Relaxed structures: P63/mmc LiNbO2(0001) on P63/mmc InGaO3(0001)

8 cells of LiNbO2(0001) on 6 of InGaO3(0001), with [11-20] along [01-10]; the film is strained by −0.7% and −0.7% in the plane and +0.3% along its normal. The learned potential PET-MAD placed the film on the substrate, for up to three pairs of terminations. DFT then relaxed up to 6 Å on each side of the interface, with the rest of the substrate held and the rest of the film rigid, and the same atoms of each slab alone.

The interface (18 Ga, 18 In, 32 Li, 32 Nb and 118 O atoms), relaxed in r2SCAN+rVV10:
218
Lattice="-4.9823 -2.8765 0 4.9823 -8.6296 0 0 0 56" pbc="T T F"
O 1.264 -8.862 7.529
O -0.396 -5.986 7.529
O -2.057 -3.109 7.529
Ga 0.373 -7.459 8.23
Ga -1.288 -4.582 8.23
Ga -2.949 -1.706 8.23
O 0.043 -7.645 10.012
O -1.617 -4.769 10.012
O -3.278 -1.892 10.012
O 3.28 -7.694 10.094
O 1.619 -4.818 10.094
O -0.042 -1.941 10.094
In 3.279 -5.777 11.05
In 1.618 -2.9 11.05
In -0.042 -0.024 11.05
In 1.691 -8.611 11.206
In 0.03 -5.734 11.206
In -1.631 -2.858 11.206
O 0.01 -9.581 12.137
O -1.651 -6.705 12.137
O -3.312 -3.828 12.137
O 3.31 -9.593 12.213
O 1.65 -6.716 12.213
O -0.011 -3.84 12.213
Ga 0 -9.588 14.13
O 1.661 -8.629 14.13
Ga -1.661 -6.712 14.13
Ga 1.661 -6.712 14.13
O 0 -5.753 14.13
O 3.321 -5.753 14.13
Ga -3.322 -3.835 14.13
Ga 0 -3.835 14.13
O -1.661 -2.876 14.13
O 1.661 -2.876 14.13
Ga -1.661 -0.959 14.13
O 0 0 14.13
O 0 -9.588 16.086
O -1.661 -6.712 16.086
O 1.661 -6.712 16.086
O -3.322 -3.835 16.086
O 0 -3.835 16.086
O -1.661 -0.959 16.086
In 1.661 -8.629 17.137
In 0 -5.753 17.137
In 3.321 -5.753 17.137
In -1.661 -2.876 17.137
In 1.661 -2.876 17.137
In 0 0 17.137
O 0 -7.671 18.189
O 3.322 -7.671 18.189
O -1.661 -4.794 18.189
O 1.661 -4.794 18.189
O -3.321 -1.918 18.189
O 0 -1.918 18.189
O 1.661 -8.629 20.144
Ga 0 -7.671 20.144
Ga 3.322 -7.671 20.144
O 0 -5.753 20.144
O 3.321 -5.753 20.144
Ga -1.661 -4.794 20.144
Ga 1.661 -4.794 20.144
O -1.661 -2.876 20.144
O 1.661 -2.876 20.144
Ga -3.321 -1.918 20.144
Ga 0 -1.918 20.144
O 0 0 20.144
O 3.255 -7.698 22.081
O 1.595 -4.815 22.079
O -0.056 -1.94 22.084
O 0.055 -7.653 22.171
O -1.597 -4.76 22.179
O -3.247 -1.889 22.179
In 3.327 -5.79 22.964
In -4.961 -2.902 22.953
In 1.672 -2.908 22.971
In 1.618 -8.607 23.322
In -0.059 -5.746 23.278
In -1.684 -2.835 23.339
O -0.06 -9.766 24.237
O -3.328 -4.01 24.244
O -1.748 -6.917 24.271
O 3.344 -9.238 24.38
O 1.626 -6.375 24.36
O 0.035 -3.424 24.43
Ga 4.112 -7.946 25.661
Ga 2.377 -5.111 25.659
Ga 0.85 -2.131 25.687
O 3.265 -6.527 26.521
O 0.126 -0.637 26.535
O 1.652 -3.627 26.625
Li 0.218 -3.63 28.133
Li 3.001 -7.004 28.314
Li -2.061 -6.75 28.253
Li -4.341 -2.89 28.265
O 1.403 -9.993 29.423
O -1.123 -8.491 29.421
O 3.929 -8.475 29.384
O 1.444 -7.059 29.445
O -1.081 -5.633 29.437
O -3.57 -4.205 29.435
O -1.022 -2.801 29.436
O 1.428 -4.188 29.455
Nb -0.237 -9.94 30.696
Nb 2.249 -8.531 30.672
Nb -0.231 -7.078 30.692
Nb -2.736 -5.618 30.736
Nb 2.241 -5.635 30.737
Nb -0.243 -4.21 30.745
Nb -2.717 -2.767 30.689
Nb -0.245 -1.326 30.693
O 1.426 -9.956 32.012
O -1.063 -8.512 32.032
O 3.906 -8.512 32.011
O 1.424 -7.095 32.027
O -3.57 -4.181 32.038
O -1.074 -2.752 32.037
O -1.069 -5.65 32.05
O 1.421 -4.194 32.064
Li 0.593 -8.513 33.285
Li -1.895 -7.076 33.299
Li 3.085 -7.087 33.287
Li 0.587 -5.642 33.306
Li -1.907 -4.19 33.306
Li -4.392 -2.76 33.282
Li 0.589 -2.755 33.302
Li -1.903 -1.318 33.283
O -0.24 -9.952 34.579
O 2.251 -8.513 34.579
O -0.24 -7.075 34.579
O -2.731 -5.637 34.579
O 2.251 -5.637 34.579
O -0.24 -4.199 34.579
O -2.731 -2.76 34.579
O -0.24 -1.322 34.579
Nb 1.421 -9.953 35.908
Nb -1.07 -8.515 35.908
Nb 3.913 -8.515 35.908
Nb 1.421 -7.076 35.908
Nb -1.07 -5.638 35.908
Nb -3.561 -4.2 35.908
Nb 1.421 -4.2 35.908
Nb -1.07 -2.761 35.908
O -0.239 -9.953 37.237
O 2.252 -8.514 37.237
O -0.239 -7.076 37.237
O -2.73 -5.638 37.237
O 2.252 -5.638 37.237
O -0.239 -4.2 37.237
O -2.73 -2.761 37.237
O -0.239 -1.323 37.237
Li 0.591 -8.514 38.508
Li -1.9 -7.076 38.508
Li 3.082 -7.076 38.508
Li 0.591 -5.638 38.508
Li -1.9 -4.2 38.508
Li -4.391 -2.761 38.508
Li 0.591 -2.761 38.508
Li -1.9 -1.323 38.508
O 1.42 -9.952 39.778
O -1.071 -8.514 39.778
O 3.912 -8.514 39.778
O 1.42 -7.076 39.778
O -1.071 -5.637 39.778
O -3.562 -4.199 39.778
O 1.42 -4.199 39.778
O -1.071 -2.761 39.778
Nb -0.24 -9.953 41.108
Nb 2.251 -8.514 41.108
Nb -0.24 -7.076 41.108
Nb -2.731 -5.638 41.108
Nb 2.251 -5.638 41.108
Nb -0.24 -4.2 41.108
Nb -2.731 -2.761 41.108
Nb -0.24 -1.323 41.108
O 1.421 -9.951 42.435
O -1.071 -8.513 42.435
O 3.912 -8.513 42.435
O 1.421 -7.075 42.435
O -1.071 -5.637 42.435
O -3.562 -4.198 42.435
O 1.421 -4.198 42.435
O -1.071 -2.76 42.435
Li 0.59 -8.512 43.701
Li -1.901 -7.074 43.701
Li 3.073 -7.086 43.707
Li 0.582 -5.648 43.707
Li -1.91 -4.21 43.707
Li -4.401 -2.772 43.707
Li 0.59 -2.759 43.701
Li -1.901 -1.321 43.701
O -0.249 -9.967 44.942
O 2.242 -5.653 44.942
O -0.249 -4.214 44.942
O -2.74 -2.776 44.942
O 2.257 -8.503 44.975
O -0.234 -7.065 44.975
O -2.726 -5.627 44.975
O -0.234 -1.312 44.975
Nb 1.415 -9.966 46.259
Nb -1.076 -8.528 46.259
Nb 3.918 -8.507 46.317
Nb 1.427 -7.068 46.317
Nb -1.064 -5.63 46.317
Nb -3.555 -4.192 46.317
Nb 1.415 -4.213 46.259
Nb -1.076 -2.775 46.259
O -0.229 -9.939 47.574
O 2.237 -8.541 47.646
O -0.254 -7.103 47.646
O -2.745 -5.665 47.646
O 2.262 -5.624 47.574
O -0.229 -4.186 47.574
O -2.72 -2.748 47.574
O -0.254 -1.35 47.646
Li 0.566 -8.557 48.484
Li -1.925 -7.119 48.484
Li 0.566 -2.804 48.484
Li -1.925 -1.366 48.484

The strained slab of P63/mmc LiNbO2(0001) alone (32 Li, 32 Nb and 64 O atoms), relaxed in r2SCAN+rVV10:
128
Lattice="-4.9823 -2.8765 0 4.9823 -8.6296 0 0 0 33.6" pbc="T T F"
Li 3.001 -7.118 6.763
Li -1.82 -7.025 6.763
Li 0.51 -2.803 6.763
Li -4.31 -2.71 6.763
O 1.415 -9.967 7.721
O -1.111 -8.519 7.653
O 3.941 -8.479 7.653
O 1.441 -7.076 7.721
O -1.076 -5.653 7.721
O -3.602 -4.204 7.653
O 1.45 -4.164 7.653
O -1.05 -2.761 7.721
Nb -0.234 -9.938 9.021
Nb 2.25 -8.526 9.002
Nb -0.225 -7.078 9.002
Nb -2.725 -5.624 9.021
Nb 2.24 -5.634 9.021
Nb -0.242 -4.211 9.002
Nb -2.716 -2.763 9.002
Nb -0.251 -1.319 9.021
O 1.43 -9.957 10.339
O -1.07 -8.504 10.341
O 3.907 -8.506 10.341
O 1.425 -7.084 10.339
O -1.061 -5.642 10.339
O -3.561 -4.189 10.341
O 1.416 -4.192 10.341
O -1.067 -2.769 10.339
Li 0.592 -8.509 11.619
Li -1.896 -7.076 11.615
Li 3.084 -7.078 11.615
Li 0.589 -5.635 11.619
Li -1.898 -4.194 11.619
Li -4.387 -2.761 11.615
Li 0.593 -2.763 11.614
Li -1.902 -1.32 11.619
O -0.238 -9.952 12.881
O 2.253 -8.514 12.881
O -0.238 -7.075 12.881
O -2.729 -5.637 12.881
O 2.253 -5.637 12.881
O -0.238 -4.199 12.881
O -2.729 -2.76 12.881
O -0.238 -1.322 12.881
Nb 1.424 -9.953 14.209
Nb -1.067 -8.515 14.209
Nb 3.915 -8.515 14.209
Nb 1.424 -7.076 14.209
Nb -1.067 -5.638 14.209
Nb -3.559 -4.2 14.209
Nb 1.424 -4.2 14.209
Nb -1.068 -2.762 14.209
O -0.237 -9.953 15.539
O 2.254 -8.515 15.539
O -0.237 -7.076 15.539
O -2.728 -5.638 15.539
O 2.254 -5.638 15.539
O -0.237 -4.2 15.539
O -2.728 -2.762 15.539
O -0.237 -1.323 15.539
Li 0.593 -8.515 16.809
Li -1.898 -7.076 16.809
Li 3.084 -7.076 16.809
Li 0.593 -5.638 16.809
Li -1.898 -4.2 16.809
Li -4.389 -2.761 16.809
Li 0.593 -2.761 16.809
Li -1.898 -1.323 16.809
O 1.423 -9.952 18.08
O -1.069 -8.514 18.08
O 3.914 -8.514 18.08
O 1.423 -7.076 18.08
O -1.069 -5.638 18.08
O -3.56 -4.199 18.08
O 1.423 -4.199 18.08
O -1.069 -2.761 18.08
Nb -0.238 -9.953 19.409
Nb 2.253 -8.515 19.409
Nb -0.238 -7.076 19.409
Nb -2.729 -5.638 19.409
Nb 2.253 -5.638 19.409
Nb -0.238 -4.2 19.409
Nb -2.729 -2.762 19.409
Nb -0.238 -1.323 19.409
O 1.423 -9.952 20.737
O -1.068 -8.513 20.737
O 3.914 -8.513 20.737
O 1.423 -7.075 20.737
O -1.068 -5.637 20.737
O -3.559 -4.199 20.737
O 1.423 -4.199 20.737
O -1.068 -2.76 20.737
Li 0.593 -8.512 22.003
Li -1.898 -7.074 22.003
Li 3.075 -7.087 22.009
Li 0.584 -5.648 22.009
Li -1.907 -4.21 22.009
Li -4.398 -2.772 22.009
Li 0.593 -2.759 22.003
Li -1.898 -1.321 22.003
O -0.246 -9.968 23.243
O 2.245 -5.653 23.243
O -0.246 -4.215 23.243
O -2.738 -2.776 23.243
O 2.259 -8.504 23.277
O -0.232 -7.065 23.277
O -2.723 -5.627 23.277
O -0.232 -1.312 23.277
Nb 1.417 -9.966 24.56
Nb -1.074 -8.528 24.56
Nb 3.92 -8.507 24.619
Nb 1.429 -7.069 24.619
Nb -1.062 -5.63 24.619
Nb -3.553 -4.192 24.619
Nb 1.417 -4.213 24.56
Nb -1.074 -2.775 24.56
O -0.227 -9.939 25.876
O 2.24 -8.542 25.948
O -0.252 -7.103 25.948
O -2.743 -5.665 25.948
O 2.264 -5.624 25.876
O -0.227 -4.186 25.876
O -2.718 -2.748 25.876
O -0.252 -1.35 25.948
Li 0.568 -8.557 26.786
Li -1.923 -7.119 26.786
Li 0.568 -2.804 26.786
Li -1.923 -1.366 26.786
